Relaxed structures from a DFT study of Re on Al's site in Al (Fm-3m)

They can include metastable forms and reference structures, such as a clean host or a free molecule. Learned potentials proposed many of the starting structures, and made any amorphous part.

A periodic cell (Al215Re), relaxed in r2SCAN:
216
Lattice="0 11.9864 11.9864 11.9864 0 11.9864 11.9864 11.9864 0" pbc="T T T"
Re 0 0 0
Al 1.948 1.948 0
Al 3.993 3.993 0
Al 5.993 5.993 0
Al 7.993 7.993 0
Al 10.038 10.038 0
Al 1.948 0 1.948
Al 0 1.948 1.948
Al 11.986 10.038 1.948
Al 10.038 11.986 1.948
Al 5.99 3.996 2.001
Al 3.996 5.99 2.001
Al 7.991 5.996 2.001
Al 5.996 7.991 2.001
Al 3.993 0 3.993
Al 5.99 2.001 3.996
Al 0 3.993 3.993
Al 3.982 3.982 3.982
Al 7.989 3.997 3.997
Al 2.001 5.99 3.996
Al 5.993 5.993 3.998
Al 9.985 5.996 3.996
Al 3.997 7.989 3.997
Al 8.004 8.004 3.982
Al 11.986 7.993 3.993
Al 5.996 9.985 3.996
Al 10.01 10.01 3.971
Al 13.963 10.01 3.971
Al 7.993 11.986 3.993
Al 11.986 11.986 4.035
Al 10.01 13.963 3.971
Al 13.963 13.963 3.971
Al 5.993 0 5.993
Al 3.996 2.001 5.99
Al 7.991 2.001 5.996
Al 2.001 3.996 5.99
Al 5.993 3.998 5.993
Al 9.985 3.996 5.996
Al 0 5.993 5.993
Al 3.998 5.993 5.993
Al 7.988 5.993 5.993
Al 11.986 5.993 5.993
Al 2.001 7.991 5.996
Al 5.993 7.988 5.993
Al 9.985 7.991 5.99
Al 3.996 9.985 5.996
Al 7.991 9.985 5.99
Al 11.986 9.986 6.003
Al 5.993 11.986 5.993
Al 9.986 11.986 6.003
Al 13.987 11.986 6.003
Al 11.986 13.987 6.003
Al 7.993 0 7.993
Al 5.996 2.001 7.991
Al 3.997 3.997 7.989
Al 8.004 3.982 8.004
Al 11.986 3.993 7.993
Al 2.001 5.996 7.991
Al 5.993 5.993 7.988
Al 9.985 5.99 7.991
Al 0 7.993 7.993
Al 3.982 8.004 8.004
Al 7.989 7.989 7.989
Al 11.986 7.988 7.988
Al 5.99 9.985 7.991
Al 9.986 9.986 7.989
Al 13.986 9.986 7.989
Al 3.993 11.986 7.993
Al 7.988 11.986 7.988
Al 11.986 11.986 7.997
Al 15.985 11.986 7.988
Al 9.986 13.986 7.989
Al 13.986 13.986 7.989
Al 11.986 15.985 7.988
Al 10.038 0 10.038
Al 11.986 1.948 10.038
Al 5.996 3.996 9.985
Al 10.01 3.971 10.01
Al 13.963 3.971 10.01
Al 3.996 5.996 9.985
Al 7.991 5.99 9.985
Al 11.986 6.003 9.986
Al 5.99 7.991 9.985
Al 9.986 7.989 9.986
Al 13.986 7.989 9.986
Al 0 10.038 10.038
Al 3.971 10.01 10.01
Al 7.989 9.986 9.986
Al 11.986 9.988 9.988
Al 15.984 9.986 9.986
Al 20.002 10.01 10.01
Al 1.948 11.986 10.038
Al 6.003 11.986 9.986
Al 9.988 11.986 9.988
Al 13.985 11.986 9.988
Al 17.97 11.986 9.986
Al 3.971 13.963 10.01
Al 7.989 13.986 9.986
Al 11.986 13.985 9.988
Al 15.984 13.986 9.986
Al 20.002 13.963 10.01
Al 9.986 15.984 9.986
Al 13.986 15.984 9.986
Al 11.986 17.97 9.986
Al 10.01 20.002 10.01
Al 13.963 20.002 10.01
Al 10.038 1.948 11.986
Al 7.993 3.993 11.986
Al 11.986 4.035 11.986
Al 5.993 5.993 11.986
Al 9.986 6.003 11.986
Al 13.987 6.003 11.986
Al 3.993 7.993 11.986
Al 7.988 7.988 11.986
Al 11.986 7.997 11.986
Al 15.985 7.988 11.986
Al 1.948 10.038 11.986
Al 6.003 9.986 11.986
Al 9.988 9.988 11.986
Al 13.985 9.988 11.986
Al 17.97 9.986 11.986
Al 4.035 11.986 11.986
Al 7.997 11.986 11.986
Al 11.986 11.986 11.986
Al 15.976 11.986 11.986
Al 19.938 11.986 11.986
Al 6.003 13.987 11.986
Al 9.988 13.985 11.986
Al 13.985 13.985 11.986
Al 17.97 13.987 11.986
Al 7.988 15.985 11.986
Al 11.986 15.976 11.986
Al 15.985 15.985 11.986
Al 9.986 17.97 11.986
Al 13.987 17.97 11.986
Al 11.986 19.938 11.986
Al 10.01 3.971 13.963
Al 13.963 3.971 13.963
Al 11.986 6.003 13.987
Al 9.986 7.989 13.986
Al 13.986 7.989 13.986
Al 3.971 10.01 13.963
Al 7.989 9.986 13.986
Al 11.986 9.988 13.985
Al 15.984 9.986 13.986
Al 20.002 10.01 13.963
Al 6.003 11.986 13.987
Al 9.988 11.986 13.985
Al 13.985 11.986 13.985
Al 17.97 11.986 13.987
Al 3.971 13.963 13.963
Al 7.989 13.986 13.986
Al 11.986 13.985 13.985
Al 15.984 13.986 13.986
Al 20.002 13.963 13.963
Al 9.986 15.984 13.986
Al 13.986 15.984 13.986
Al 17.982 15.982 13.987
Al 11.986 17.97 13.987
Al 15.982 17.982 13.987
Al 19.977 17.977 13.987
Al 10.01 20.002 13.963
Al 13.963 20.002 13.963
Al 17.977 19.977 13.987
Al 11.986 7.988 15.985
Al 9.986 9.986 15.984
Al 13.986 9.986 15.984
Al 7.988 11.986 15.985
Al 11.986 11.986 15.976
Al 15.985 11.986 15.985
Al 9.986 13.986 15.984
Al 13.986 13.986 15.984
Al 17.982 13.987 15.982
Al 11.986 15.985 15.985
Al 15.984 15.984 15.984
Al 19.991 15.969 15.969
Al 13.987 17.982 15.982
Al 17.98 17.98 15.984
Al 21.972 17.977 15.982
Al 15.969 19.991 15.969
Al 19.976 19.976 15.984
Al 17.977 21.972 15.982
Al 11.986 9.986 17.97
Al 9.986 11.986 17.97
Al 13.987 11.986 17.97
Al 11.986 13.987 17.97
Al 15.982 13.987 17.982
Al 19.977 13.987 17.977
Al 13.987 15.982 17.982
Al 17.98 15.984 17.98
Al 21.972 15.982 17.977
Al 15.984 17.98 17.98
Al 19.975 17.98 17.98
Al 13.987 19.977 17.977
Al 17.98 19.975 17.98
Al 21.972 19.977 17.982
Al 15.982 21.972 17.977
Al 19.977 21.972 17.982
Al 11.986 11.986 19.938
Al 10.01 10.01 20.002
Al 13.963 10.01 20.002
Al 10.01 13.963 20.002
Al 13.963 13.963 20.002
Al 17.977 13.987 19.977
Al 15.969 15.969 19.991
Al 19.976 15.984 19.976
Al 13.987 17.977 19.977
Al 17.98 17.98 19.975
Al 21.972 17.982 19.977
Al 15.984 19.976 19.976
Al 19.991 19.991 19.991
Al 17.982 21.972 19.977
Al 17.977 15.982 21.972
Al 15.982 17.977 21.972
Al 19.977 17.982 21.972
Al 17.982 19.977 21.972
